Relaxed structures from a DFT study of the coincidence interface of tetragonal MoSi2(110) with O-terminated α-quartz SiO2(0001)

They can include metastable forms and reference structures, such as a clean host or a free molecule. Learned potentials proposed many of the starting structures, and made any amorphous part.

A periodic cell (Mo47O84Si129), relaxed in r2SCAN with the first 48 atoms held:
260
Lattice="13.5521 0 0 6.7438 11.755 0 -0.3492 -0.0214 22.9423" pbc="T T T"
Si 11.755 2.924 0.214
Si 16.511 5.204 0.899
Si 14.201 8.97 0.928
Si 11.928 5.315 1.021
Si 16.348 10.415 0.983
Si 7.39 2.471 1.092
Si 7.372 5.053 1.14
Si 7.349 10.39 1.106
Si 11.913 10.464 1.122
Si 9.685 6.475 1.169
Si 2.932 2.704 1.314
Mo 16.514 7.814 1.324
Mo 9.684 11.626 1.283
Mo 9.665 3.846 1.389
Mo 14.153 3.912 1.35
Si 14.214 6.468 1.43
Mo 7.365 7.794 1.386
Mo 18.674 11.575 1.368
Mo 14.141 11.664 1.422
Si 5.2 1.276 1.492
Mo 5.162 3.832 1.468
Si 5.188 6.374 1.501
Mo 11.899 7.837 1.461
Si 9.77 9.127 1.51
Si 9.543 1.252 1.565
Si 18.676 9.068 1.609
Si 13.552 1.611 1.753
Si 11.629 4.915 21.046
Si 16.412 6.561 21.291
Si 6.897 3.696 21.406
Si 12.889 10.057 21.369
Si 10.749 0.169 21.506
Si 2.037 1.526 21.527
O 11.441 3.391 21.56
Si 7.869 8.209 21.615
O 2.691 5.187 22.152
O 13.506 8.804 22.188
O 2.252 0.127 22.298
O 11.479 5.898 22.324
O 16.265 7.817 22.269
O 7.321 2.45 22.35
O 6.627 4.956 22.401
O 17.121 10.687 22.513
O 12.354 11.065 22.545
O 7.086 9.258 22.631
O 11.217 1.247 22.662
O 1.825 2.641 22.718
O 8.364 7.029 22.671
Mo 1.8 1.871 3.528
Si 10.803 4.487 3.51
Si 15.308 4.514 3.547
Si 8.552 11.024 3.538
Si 17.549 11.021 3.536
Si 4.031 0.55 3.592
Mo 10.835 1.858 3.634
Si 4.048 3.215 3.614
Si 8.574 3.19 3.562
Si 13.047 3.294 3.578
Si 6.303 4.467 3.577
Mo 8.555 5.812 3.584
Mo 13.071 5.826 3.608
Si 6.311 7.101 3.623
Si 10.819 7.115 3.59
Si 15.351 7.13 3.566
Si 8.514 8.397 3.582
Si 13.056 8.439 3.562
Mo 15.323 9.718 3.648
Si 13.069 11.008 3.55
Si 8.535 0.541 3.654
Si 13.073 0.461 3.714
Mo 6.291 1.878 3.659
Mo 4.037 5.814 3.655
Si 17.532 8.406 3.665
Mo 6.297 9.716 3.657
Mo 10.786 9.731 3.664
Si 5.191 1.229 5.84
Si 2.898 2.527 5.84
Mo 14.207 3.826 5.84
Si 7.447 5.141 5.846
Si 9.665 6.429 5.83
Si 14.18 6.445 5.832
Si 9.685 9.062 5.849
Si 14.202 9.067 5.83
Si 16.437 10.358 5.847
Si 0.676 1.241 5.86
Si 9.718 1.24 5.86
Si 7.438 2.533 5.889
Si 11.943 2.537 5.874
Mo 5.17 3.835 5.874
Mo 9.695 3.835 5.862
Si 2.903 5.149 5.875
Si 11.947 5.146 5.866
Si 5.152 6.44 5.854
Mo 7.424 7.745 5.873
Mo 11.933 7.748 5.863
Mo 16.45 7.747 5.881
Si 5.17 9.06 5.867
Si 7.422 10.35 5.88
Si 11.93 10.363 5.871
Mo 9.653 11.69 5.851
Mo 14.18 11.68 5.883
Mo 18.705 11.675 5.882
Si 4.055 0.557 8.083
Si 8.576 0.581 8.138
Si 13.068 0.569 8.123
Mo 1.786 1.879 8.104
Mo 6.31 1.868 8.126
Mo 10.832 1.886 8.123
Si 4.054 3.199 8.104
Si 6.306 4.474 8.144
Mo 4.021 5.808 8.113
Mo 8.56 5.779 8.125
Mo 13.081 5.772 8.132
Si 6.303 7.089 8.13
Si 10.816 7.085 8.102
Si 15.331 7.116 8.118
Si 8.554 8.385 8.129
Si 13.072 8.401 8.117
Si 17.587 8.414 8.137
Mo 6.303 9.692 8.096
Mo 10.807 9.704 8.112
Mo 15.334 9.704 8.092
Si 8.544 11.008 8.133
Si 13.07 11.001 8.121
Si 17.598 11.028 8.133
Si 8.564 3.166 8.209
Si 13.068 3.174 8.186
Si 10.81 4.45 8.181
Si 15.333 4.478 8.164
Si 0.624 1.227 10.314
Si 5.18 1.217 10.333
Si 2.95 2.442 10.295
Mo 5.186 3.835 10.276
Si 9.712 6.428 10.344
Mo 7.452 7.701 10.344
Mo 11.968 7.724 10.309
Mo 16.454 7.819 10.334
Si 16.442 10.401 10.313
Mo 9.614 11.653 10.314
Mo 14.205 11.672 10.267
Mo 18.732 11.702 10.288
Si 9.782 1.245 10.431
Mo 14.304 3.789 10.434
Si 7.44 5.103 10.406
Si 12.059 5.076 10.416
Si 2.991 5.23 10.439
Si 5.137 6.451 10.368
Si 14.223 6.463 10.366
Si 9.729 9.021 10.388
Si 5.221 9.098 10.386
Si 14.196 9.114 10.375
Si 7.374 10.302 10.364
Si 11.893 10.338 10.399
Mo 9.721 3.831 10.489
Mo 7.417 2.488 10.765
Mo 12.036 2.474 11.401
Si 15.527 3.895 12.545
O 9.966 3.786 12.621
Si 7.514 6.782 12.588
Si 12.258 7.589 12.648
Si 16.586 8.69 12.572
Si 8.871 11.324 12.559
Si 6.756 1.228 12.687
O 3.357 3.145 13.068
O 12.465 1.937 13.211
O 0.77 -0.006 13.367
O 5.269 1.205 13.401
O 8.58 5.896 13.441
O 13.529 6.962 13.444
O 17.981 8.811 13.441
O 15.556 9.626 13.422
O 6.154 6.729 13.517
O 9.508 10.15 13.462
O 7.678 0.275 13.637
O 15.194 4.888 13.785
O 11.286 8.132 13.827
Si 9.277 4.476 13.898
Si 4.345 2.345 14.098
Si 13.282 0.942 14.198
Si 5.362 7.861 14.368
Si 15.071 10.787 14.441
Si 14.239 5.975 14.513
Si 10.304 9.224 14.5
O 8.082 3.601 14.653
O 5.379 3.362 14.821
O 12.21 0.044 15.022
O 10.423 4.825 15.003
O 3.349 1.537 15.084
O 6.5 8.765 15.082
O 14.229 1.754 15.247
O 13.082 5.193 15.306
O 9.182 8.4 15.305
O 16.326 11.333 15.286
O 15.22 6.871 15.436
O 4.367 7.13 15.402
O 13.925 10.122 15.358
O 11.216 10.212 15.384
Si 6.783 3.528 15.641
Si 11.638 5.059 16.033
Si 2.081 1.794 16.06
Si 7.778 8.633 16.071
Si 17.709 11.672 16.052
Si 16.585 6.999 16.304
Si 12.581 10.201 16.251
O 6.642 4.911 16.461
O 6.9 2.26 16.665
O 2.246 3.269 16.665
O 10.767 1.322 16.829
O 11.375 6.445 16.832
O 7.899 10.001 16.896
O 11.768 3.79 17.029
O 7.572 7.36 17.011
O 18.006 10.469 17.104
O 12.597 11.576 17.08
O 2.155 0.67 17.214
O 3.241 5.672 17.184
O 16.432 8.325 17.215
O 12.533 8.878 17.163
Si 7.177 5.921 17.597
Si 6.459 1.148 17.769
Si 11.201 2.509 17.835
Si 2.546 4.36 17.808
Si 11.898 7.569 17.868
Si 8.39 11.09 17.968
Si 17.239 9.427 18.089
O 8.514 5.271 18.224
O 14.66 4.78 18.407
O 7.797 0.702 18.581
O 5.278 1.715 18.723
O 9.892 3.01 18.654
O 5.987 6.2 18.655
O 13.11 6.963 18.735
O 10.617 8.046 18.746
O 12.359 1.931 18.82
O 7.095 11.477 18.841
O 3.568 3.754 18.89
O 16.144 10.276 18.941
O 9.583 10.494 18.888
O 4.797 8.639 18.985
Si 9.25 4.344 19.315
Si 14.046 5.862 19.439
Si 15.22 11.425 19.628
Si 13.129 0.825 19.719
Si 4.42 2.666 19.721
Si 5.441 7.315 19.699
Si 10.235 9.271 19.736
O 10.466 5.212 19.956
O 15.279 6.616 20.135
O 8.127 3.946 20.397
O 11.609 9.714 20.447
O 13.115 5.036 20.454
O 14.026 10.742 20.461
O 9.458 0.527 20.612
O 3.35 1.837 20.617
O 5.502 3.419 20.645
O 4.324 6.595 20.592
O 6.747 7.737 20.572
O 18.784 11.718 20.57
O 0.672 1.564 20.651
O 9.144 8.791 20.838

A periodic cell (Mo47O84Si129), relaxed in r2SCAN with the first 48 atoms held:
260
Lattice="13.5521 0 0 6.7438 11.755 0 -0.3492 -0.0214 22.9423" pbc="T T T"
Si 11.755 2.924 0.214
Si 16.511 5.204 0.899
Si 14.201 8.97 0.928
Si 11.928 5.315 1.021
Si 16.348 10.415 0.983
Si 7.39 2.471 1.092
Si 7.372 5.053 1.14
Si 7.349 10.39 1.106
Si 11.913 10.464 1.122
Si 9.685 6.475 1.169
Si 2.932 2.704 1.314
Mo 16.514 7.814 1.324
Mo 9.684 11.626 1.283
Mo 9.665 3.846 1.389
Mo 14.153 3.912 1.35
Si 14.214 6.468 1.43
Mo 7.365 7.794 1.386
Mo 18.674 11.575 1.368
Mo 14.141 11.664 1.422
Si 5.2 1.276 1.492
Mo 5.162 3.832 1.468
Si 5.188 6.374 1.501
Mo 11.899 7.837 1.461
Si 9.77 9.127 1.51
Si 9.543 1.252 1.565
Si 18.676 9.068 1.609
Si 13.552 1.611 1.753
Si 11.629 4.915 21.046
Si 16.412 6.561 21.291
Si 6.897 3.696 21.406
Si 12.889 10.057 21.369
Si 10.749 0.169 21.506
Si 2.037 1.526 21.527
O 11.441 3.391 21.56
Si 7.869 8.209 21.615
O 2.691 5.187 22.152
O 13.506 8.804 22.188
O 2.252 0.127 22.298
O 11.479 5.898 22.324
O 16.265 7.817 22.269
O 7.321 2.45 22.35
O 6.627 4.956 22.401
O 17.121 10.687 22.513
O 12.354 11.065 22.545
O 7.086 9.258 22.631
O 11.217 1.247 22.662
O 1.825 2.641 22.718
O 8.364 7.029 22.671
Mo 1.791 1.874 3.53
Si 10.796 4.492 3.505
Si 15.301 4.519 3.545
Si 8.541 11.026 3.54
Si 17.54 11.024 3.537
Si 4.02 0.552 3.592
Mo 10.825 1.86 3.635
Si 4.04 3.22 3.613
Si 8.566 3.195 3.558
Si 13.04 3.297 3.575
Si 6.293 4.473 3.577
Mo 8.545 5.818 3.585
Mo 13.064 5.831 3.607
Si 6.302 7.107 3.625
Si 10.811 7.121 3.588
Si 15.346 7.137 3.57
Si 8.504 8.402 3.585
Si 13.05 8.444 3.564
Si 13.061 11.011 3.551
Si 8.524 0.543 3.656
Si 13.062 0.463 3.717
Mo 6.279 1.882 3.659
Mo 4.028 5.821 3.658
Si 17.526 8.412 3.669
Mo 6.286 9.718 3.664
Mo 10.777 9.735 3.667
Mo 15.316 9.719 3.654
Si 5.176 1.233 5.837
Si 2.88 2.533 5.837
Mo 14.191 3.832 5.841
Si 7.431 5.152 5.84
Si 9.65 6.438 5.826
Si 14.166 6.454 5.83
Si 14.19 9.08 5.844
Si 0.66 1.243 5.862
Si 9.705 1.244 5.854
Si 7.422 2.539 5.873
Si 11.928 2.545 5.865
Mo 5.154 3.847 5.875
Mo 9.68 3.846 5.856
Si 2.887 5.158 5.875
Si 11.931 5.155 5.855
Si 5.135 6.451 5.861
Mo 7.408 7.755 5.885
Mo 11.922 7.756 5.867
Mo 16.437 7.758 5.897
Si 5.153 9.071 5.89
Si 9.666 9.071 5.853
Si 7.396 10.353 5.897
Si 11.916 10.369 5.875
Si 16.419 10.363 5.861
Mo 9.636 11.697 5.856
Mo 14.168 11.684 5.883
Mo 18.691 11.677 5.89
Si 4.017 0.559 8.075
Si 8.554 0.593 8.115
Si 13.039 0.588 8.122
Mo 1.757 1.885 8.107
Mo 6.288 1.88 8.115
Mo 10.798 1.91 8.112
Si 4.035 3.198 8.108
Si 6.277 4.488 8.129
Mo 4.004 5.807 8.12
Mo 8.54 5.777 8.13
Mo 13.064 5.787 8.127
Si 6.276 7.104 8.148
Si 10.792 7.095 8.095
Si 15.308 7.122 8.097
Si 8.53 8.39 8.14
Si 13.043 8.416 8.124
Mo 6.262 9.692 8.147
Mo 10.777 9.711 8.109
Mo 15.297 9.734 8.136
Si 8.502 11.007 8.139
Si 8.565 3.196 8.155
Si 13.049 3.183 8.175
Si 10.8 4.469 8.178
Si 15.305 4.48 8.169
Si 17.595 8.444 8.201
Si 13.036 11.034 8.154
Si 17.565 11.032 8.154
Si 0.572 1.234 10.325
Si 5.104 1.244 10.292
Si 2.908 2.435 10.303
Mo 5.128 3.841 10.262
Si 9.701 6.42 10.34
Mo 11.941 7.732 10.304
Mo 9.568 11.645 10.302
Mo 18.68 11.664 10.302
Si 9.772 1.262 10.376
Si 7.355 2.549 10.384
Mo 9.715 3.836 10.44
Mo 14.275 3.79 10.442
Si 7.443 5.084 10.373
Si 12.021 5.054 10.399
Si 2.939 5.214 10.404
Si 5.113 6.45 10.383
Si 14.166 6.441 10.352
Mo 7.432 7.699 10.38
Mo 16.421 7.816 10.352
Si 9.711 9.019 10.381
Si 14.169 9.131 10.415
Si 7.347 10.307 10.425
Si 11.825 10.352 10.409
Si 16.388 10.459 10.406
Mo 14.108 11.726 10.353
Mo 5.106 9.108 10.867
Mo 11.939 2.468 11.445
Si 15.547 3.895 12.532
Si 6.707 0.509 12.581
O 9.971 3.653 12.591
Si 7.567 6.692 12.575
Si 12.244 7.539 12.628
Si 16.6 8.695 12.581
Si 8.89 11.32 12.563
O 3.439 3.184 12.998
O 5.356 1.254 13.167
O 12.45 1.935 13.248
O 18.189 8.766 13.202
O 0.805 -0.002 13.388
O 8.663 5.821 13.404
O 13.526 6.927 13.426
O 9.544 10.146 13.464
O 6.24 6.624 13.563
O 15.695 9.576 13.592
O 15.233 4.877 13.792
O 11.247 8.043 13.806
O 7.569 0.152 13.914
Si 9.339 4.395 13.875
Si 4.428 2.323 13.983
Si 13.323 0.963 14.204
Si 5.459 7.839 14.294
Si 14.263 5.968 14.503
Si 10.379 9.228 14.479
Si 15.157 10.711 14.616
O 5.464 3.303 14.741
O 8.142 3.556 14.654
O 3.429 1.514 14.973
O 10.504 4.758 14.953
O 6.59 8.761 14.993
O 12.309 0.057 15.096
O 14.311 1.804 15.197
O 11.434 10.206 15.211
O 13.127 5.2 15.337
O 4.344 7.246 15.289
O 16.423 11.363 15.339
O 15.233 6.896 15.407
O 9.285 8.504 15.409
Si 6.829 3.479 15.618
O 14.113 9.989 15.61
Si 2.175 1.764 15.99
Si 11.668 5.047 16.028
Si 7.812 8.634 16.062
Si 17.801 11.686 16.112
Si 16.61 7.021 16.253
Si 12.65 10.166 16.282
O 6.647 4.857 16.446
O 6.917 2.23 16.659
O 2.367 3.208 16.662
O 11.34 6.429 16.813
O 10.826 1.332 16.875
O 7.577 7.304 16.909
O 7.8 9.957 16.961
O 2.22 0.576 17.085
O 11.796 3.807 17.057
O 3.291 5.659 17.079
O 12.593 11.564 17.07
O 16.484 8.314 17.211
O 12.416 8.881 17.203
O 18.066 10.469 17.154
Si 7.177 5.896 17.562
Si 6.462 1.13 17.766
Si 2.611 4.359 17.763
Si 11.223 2.536 17.87
Si 11.861 7.527 17.88
Si 8.399 11.078 17.942
Si 17.265 9.421 18.106
O 8.514 5.273 18.214
O 14.724 4.781 18.368
O 7.8 0.681 18.575
O 5.993 6.215 18.618
O 5.282 1.707 18.718
O 9.891 3.021 18.655
O 13.124 6.924 18.675
O 10.604 7.976 18.807
O 9.594 10.455 18.847
O 7.149 11.565 18.828
O 12.368 1.978 18.872
O 3.626 3.795 18.875
O 16.148 10.261 18.937
O 4.808 8.639 19.015
Si 9.245 4.353 19.315
Si 14.063 5.838 19.408
Si 15.225 11.412 19.627
Si 13.135 0.849 19.738
Si 4.426 2.67 19.711
Si 5.45 7.3 19.699
Si 10.236 9.254 19.737
O 10.457 5.216 19.965
O 15.274 6.605 20.134
O 8.116 3.95 20.387
O 13.106 5.023 20.413
O 11.61 9.715 20.439
O 14.031 10.734 20.461
O 9.461 0.521 20.606
O 3.327 1.848 20.582
O 4.324 6.58 20.582
O 6.757 7.711 20.572
O 18.785 11.717 20.561
O 0.653 1.579 20.695
O 5.501 3.404 20.655
O 9.137 8.814 20.846

A periodic cell (Mo47O84Si129), relaxed in r2SCAN with the first 48 atoms held:
260
Lattice="13.5521 0 0 6.7438 11.755 0 -0.3492 -0.0214 22.9423" pbc="T T T"
Si 11.755 2.924 0.214
Si 16.511 5.204 0.899
Si 14.201 8.97 0.928
Si 11.928 5.315 1.021
Si 16.348 10.415 0.983
Si 7.39 2.471 1.092
Si 7.372 5.053 1.14
Si 7.349 10.39 1.106
Si 11.913 10.464 1.122
Si 9.685 6.475 1.169
Si 2.932 2.704 1.314
Mo 16.514 7.814 1.324
Mo 9.684 11.626 1.283
Mo 9.665 3.846 1.389
Mo 14.153 3.912 1.35
Si 14.214 6.468 1.43
Mo 7.365 7.794 1.386
Mo 18.674 11.575 1.368
Mo 14.141 11.664 1.422
Si 5.2 1.276 1.492
Mo 5.162 3.832 1.468
Si 5.188 6.374 1.501
Mo 11.899 7.837 1.461
Si 9.77 9.127 1.51
Si 9.543 1.252 1.565
Si 18.676 9.068 1.609
Si 13.552 1.611 1.753
Si 11.629 4.915 21.046
Si 16.412 6.561 21.291
Si 6.897 3.696 21.406
Si 12.889 10.057 21.369
Si 10.749 0.169 21.506
Si 2.037 1.526 21.527
O 11.441 3.391 21.56
Si 7.869 8.209 21.615
O 2.691 5.187 22.152
O 13.506 8.804 22.188
O 2.252 0.127 22.298
O 11.479 5.898 22.324
O 16.265 7.817 22.269
O 7.321 2.45 22.35
O 6.627 4.956 22.401
O 17.121 10.687 22.513
O 12.354 11.065 22.545
O 7.086 9.258 22.631
O 11.217 1.247 22.662
O 1.825 2.641 22.718
O 8.364 7.029 22.671
Mo 1.788 1.882 3.531
Si 10.794 4.499 3.504
Si 15.3 4.525 3.54
Si 8.54 11.035 3.537
Si 17.538 11.029 3.536
Si 4.019 0.56 3.591
Mo 10.823 1.867 3.63
Si 4.037 3.225 3.61
Si 8.562 3.201 3.553
Si 13.037 3.302 3.57
Si 6.292 4.478 3.575
Mo 8.545 5.824 3.577
Mo 13.062 5.835 3.604
Si 6.3 7.113 3.622
Si 10.81 7.127 3.586
Si 15.342 7.142 3.565
Si 8.504 8.41 3.583
Si 13.048 8.451 3.564
Si 13.058 11.017 3.551
Si 8.521 0.549 3.653
Si 13.059 0.47 3.716
Mo 6.278 1.887 3.654
Mo 4.024 5.828 3.65
Si 17.521 8.416 3.668
Mo 6.285 9.727 3.658
Mo 10.776 9.743 3.664
Mo 15.314 9.723 3.651
Si 5.173 1.243 5.836
Si 2.879 2.546 5.833
Mo 14.186 3.847 5.837
Mo 9.675 3.856 5.845
Si 7.427 5.165 5.834
Si 9.645 6.453 5.819
Si 14.163 6.47 5.826
Si 9.664 9.084 5.85
Si 14.183 9.093 5.842
Si 0.652 1.256 5.859
Si 9.697 1.256 5.85
Si 7.419 2.551 5.869
Si 11.921 2.555 5.858
Mo 5.155 3.855 5.86
Si 2.888 5.168 5.871
Si 11.924 5.169 5.853
Si 5.134 6.46 5.854
Mo 7.407 7.767 5.869
Mo 11.918 7.772 5.859
Mo 16.431 7.769 5.892
Si 5.151 9.079 5.87
Si 7.4 10.37 5.883
Si 11.911 10.382 5.874
Si 16.413 10.378 5.855
Mo 9.634 11.71 5.851
Mo 14.163 11.694 5.875
Mo 18.682 11.689 5.882
Si 4.014 0.586 8.079
Si 8.548 0.605 8.109
Si 13.034 0.598 8.133
Mo 1.751 1.895 8.089
Mo 6.293 1.893 8.106
Mo 10.791 1.916 8.105
Si 4.021 3.219 8.11
Si 13.039 3.206 8.145
Si 6.272 4.5 8.112
Mo 4.021 5.821 8.085
Mo 8.534 5.799 8.115
Mo 13.036 5.816 8.1
Si 6.272 7.11 8.137
Si 10.786 7.118 8.091
Si 15.304 7.117 8.132
Si 8.521 8.408 8.127
Si 13.043 8.43 8.123
Si 17.555 8.45 8.14
Mo 6.272 9.714 8.105
Mo 10.77 9.729 8.11
Mo 15.294 9.756 8.13
Si 8.51 11.038 8.137
Si 13.026 11.049 8.148
Si 8.556 3.21 8.154
Si 10.78 4.485 8.158
Si 15.312 4.505 8.158
Si 17.569 11.056 8.15
Si 5.089 1.287 10.297
Si 14.13 1.301 10.346
Si 2.866 2.556 10.327
Mo 5.112 3.866 10.257
Mo 14.166 3.86 10.327
Si 7.436 5.107 10.348
Si 11.95 5.08 10.349
Si 9.679 6.443 10.334
Mo 11.932 7.757 10.317
Mo 9.571 11.709 10.31
Mo 14.095 11.738 10.344
Mo 18.696 11.74 10.3
Si 9.77 1.29 10.381
Si 7.316 2.566 10.402
Mo 9.691 3.859 10.425
Si 5.097 6.47 10.401
Si 14.134 6.497 10.391
Mo 7.426 7.717 10.353
Mo 16.414 7.863 10.367
Si 5.197 9.128 10.39
Si 9.692 9.053 10.38
Si 14.152 9.15 10.396
Si 7.339 10.347 10.373
Si 11.819 10.39 10.407
Si 16.366 10.495 10.364
Mo 16.371 5.258 10.611
Mo 11.943 2.498 11.434
Si 6.748 0.463 12.601
O 9.998 3.673 12.579
Si 7.577 6.732 12.572
Si 12.269 7.499 12.649
Si 16.634 8.692 12.601
Si 8.899 11.284 12.559
Si 2.61 4.268 12.729
O 12.542 1.943 13.228
O 5.385 1.112 13.251
O 3.532 3.061 13.284
O 8.657 5.825 13.393
O 13.532 6.816 13.427
O 9.59 10.114 13.438
O 7.539 11.673 13.374
O 6.233 6.664 13.526
O 18.035 8.74 13.452
O 15.599 9.548 13.517
O 11.302 8.027 13.841
O 7.66 0.163 13.913
Si 9.392 4.427 13.869
O 15.201 4.73 13.953
Si 13.379 0.95 14.198
Si 4.552 2.171 14.161
Si 5.444 7.804 14.367
Si 10.395 9.201 14.486
Si 14.299 5.936 14.556
Si 15.174 10.669 14.606
O 8.263 3.566 14.718
O 5.615 3.177 14.822
O 10.594 4.831 14.891
O 6.585 8.734 15.042
O 12.334 0.087 15.1
O 3.575 1.383 15.184
O 0.868 1.729 15.18
O 11.418 10.187 15.25
O 15.325 6.911 15.348
O 16.48 11.25 15.32
O 4.471 7.077 15.425
O 9.28 8.468 15.381
O 13.184 5.256 15.483
O 14.106 9.977 15.596
Si 6.954 3.476 15.682
Si 2.235 1.738 16.05
Si 11.681 5.078 16.054
Si 7.83 8.636 16.078
Si 17.824 11.675 16.106
Si 16.652 7.005 16.284
Si 12.657 10.174 16.293
O 6.706 4.892 16.426
O 2.39 3.224 16.642
O 10.787 1.327 16.844
O 7.052 2.275 16.774
O 11.313 6.454 16.833
O 7.858 9.997 16.919
O 7.618 7.343 16.991
O 12.631 11.606 17.024
O 11.746 3.806 17.05
O 2.199 0.638 17.23
O 3.227 5.682 17.182
O 16.521 8.35 17.168
O 18.113 10.498 17.188
O 12.431 8.91 17.254
Si 7.208 5.907 17.578
Si 6.51 1.131 17.79
Si 2.596 4.33 17.794
Si 11.209 2.513 17.855
Si 11.876 7.535 17.897
Si 8.401 11.072 17.979
Si 17.303 9.425 18.103
O 8.538 5.252 18.213
O 14.705 4.701 18.421
O 7.829 0.632 18.584
O 6.01 6.182 18.632
O 13.15 6.897 18.649
O 5.315 1.683 18.739
O 9.9 2.989 18.684
O 12.379 1.934 18.823
O 10.627 7.96 18.842
O 3.634 3.755 18.876
O 9.601 10.435 18.862
O 7.132 11.484 18.874
O 4.835 8.613 18.997
O 16.184 10.234 18.963
Si 9.255 4.334 19.321
Si 14.071 5.816 19.413
Si 15.248 11.378 19.641
Si 13.138 0.829 19.73
Si 4.44 2.645 19.719
Si 5.461 7.28 19.698
Si 10.243 9.243 19.754
O 10.463 5.208 19.961
O 15.285 6.595 20.123
O 8.119 3.947 20.391
O 13.11 5.034 20.436
O 11.614 9.723 20.443
O 14.047 10.711 20.469
O 9.46 0.516 20.614
O 3.342 1.831 20.598
O 4.328 6.579 20.588
O 6.766 7.703 20.571
O 18.784 11.719 20.568
O 0.663 1.577 20.671
O 5.502 3.402 20.659
O 9.145 8.811 20.864
